Relaxed surfaces of Sn3Se4 (R-3m)

Miller indices refer to the conventional cell with roughly a = 4.1 Å, c = 40.0 Å. A slab's termination, or an adsorbate's site, needn't be the most stable one. Unless it was free, the lattice is the bulk crystal's, which may come from another functional.

A (0001) slab (4 Se and 3 Sn atoms), relaxed in RPBE:
7
Lattice="4.046 0 0 -2.023 3.504 0 0 0 24.5723" pbc="T T F"
Se 0 0 6.948
Sn 2.023 1.168 8.464
Se 0 2.336 10.535
Sn 0 0 12.286
Se 2.023 1.168 14.037
Sn 0 2.336 16.109
Se 0 0 17.625

A (0001) slab with C added as an adsorbate (1 C, 12 Se and 9 Sn atoms), relaxed in RPBE with the first 15 atoms held:
22
Lattice="0 7.0079 0 -6.069 3.504 0 0 0 24.5723" pbc="T T F"
Se 0 0 5.698
Se -2.023 3.504 5.698
Se -4.046 7.008 5.698
Sn -2.023 1.168 7.214
Sn -4.046 4.672 7.214
Sn 0 4.672 7.214
Se -4.046 2.336 9.285
Se 0 2.336 9.285
Se -2.023 5.84 9.285
Sn 0 0 11.036
Sn -2.023 3.504 11.036
Sn -4.046 7.008 11.036
Se -2.023 1.168 12.787
Se -4.046 4.672 12.787
Se 0 4.672 12.787
Sn -5.975 5.895 14.651
Sn -2.117 5.894 14.65
Sn -4.047 9.235 14.651
Se -4.044 7.007 16.31
Se -1.705 3.682 20.145
C -0.848 5.162 20.146
Se -6.064 10.148 20.145

A (0001) slab with C added as an adsorbate (1 C, 12 Se and 9 Sn atoms), relaxed in RPBE with the first 15 atoms held:
22
Lattice="0 7.0079 0 -6.069 3.504 0 0 0 24.5723" pbc="T T F"
Se 0 0 5.698
Se -2.023 3.504 5.698
Se -4.046 7.008 5.698
Sn -2.023 1.168 7.214
Sn -4.046 4.672 7.214
Sn 0 4.672 7.214
Se -4.046 2.336 9.285
Se 0 2.336 9.285
Se -2.023 5.84 9.285
Sn 0 0 11.036
Sn -2.023 3.504 11.036
Sn -4.046 7.008 11.036
Se -2.023 1.168 12.787
Se -4.046 4.672 12.787
Se 0 4.672 12.787
Sn 0 2.301 14.633
Sn -4.017 2.353 14.631
Sn -2.052 5.857 14.631
Se -1.636 3.725 16.783
Se 0 6.558 16.786
Se -4.433 7.229 16.783
C 0 4.669 16.872

A (0001) slab with C added as an adsorbate (1 C, 12 Se and 9 Sn atoms), relaxed in RPBE with the first 15 atoms held:
22
Lattice="0 7.0079 0 -6.069 3.504 0 0 0 24.5723" pbc="T T F"
Se 0 0 5.698
Se -2.023 3.504 5.698
Se -4.046 7.008 5.698
Sn -2.023 1.168 7.214
Sn -4.046 4.672 7.214
Sn 0 4.672 7.214
Se -4.046 2.336 9.285
Se 0 2.336 9.285
Se -2.023 5.84 9.285
Sn 0 0 11.036
Sn -2.023 3.504 11.036
Sn -4.046 7.008 11.036
Se -2.023 1.168 12.787
Se -4.046 4.672 12.787
Se 0 4.672 12.787
Sn 0 2.336 14.027
Sn -4.046 2.336 15.208
Sn -2.023 5.84 15.208
C 0 2.336 16.231
Se 0 0.417 16.849
Se -1.662 3.295 16.849
Se -4.407 6.799 16.849

A (0001) slab (12 Se and 9 Sn atoms), relaxed in RPBE with the first 15 atoms held:
21
Lattice="0 7.0079 0 -6.069 3.504 0 0 0 24.5723" pbc="T T F"
Se 0 0 5.698
Se -2.023 3.504 5.698
Se -4.046 7.008 5.698
Sn -2.023 1.168 7.214
Sn -4.046 4.672 7.214
Sn 0 4.672 7.214
Se -4.046 2.336 9.285
Se 0 2.336 9.285
Se -2.023 5.84 9.285
Sn 0 0 11.036
Sn -2.023 3.504 11.036
Sn -4.046 7.008 11.036
Se -2.023 1.168 12.787
Se -4.046 4.672 12.787
Se 0 4.672 12.787
Sn -4.044 2.337 14.846
Sn 0 2.333 14.846
Sn -2.025 5.841 14.846
Se 0 -0.001 16.361
Se -2.023 3.504 16.36
Se -4.046 7.008 16.36

A (0001) slab (4 Se and 3 Sn atoms), relaxed in r2SCAN+rVV10:
7
Lattice="4.046 0 0 -2.023 3.504 0 0 0 24.4288" pbc="T T F"
Se 0 0 7.135
Sn 2.023 1.168 8.585
Se 0 2.336 10.541
Sn 0 0 12.214
Se 2.023 1.168 13.888
Sn 0 2.336 15.843
Se 0 0 17.294
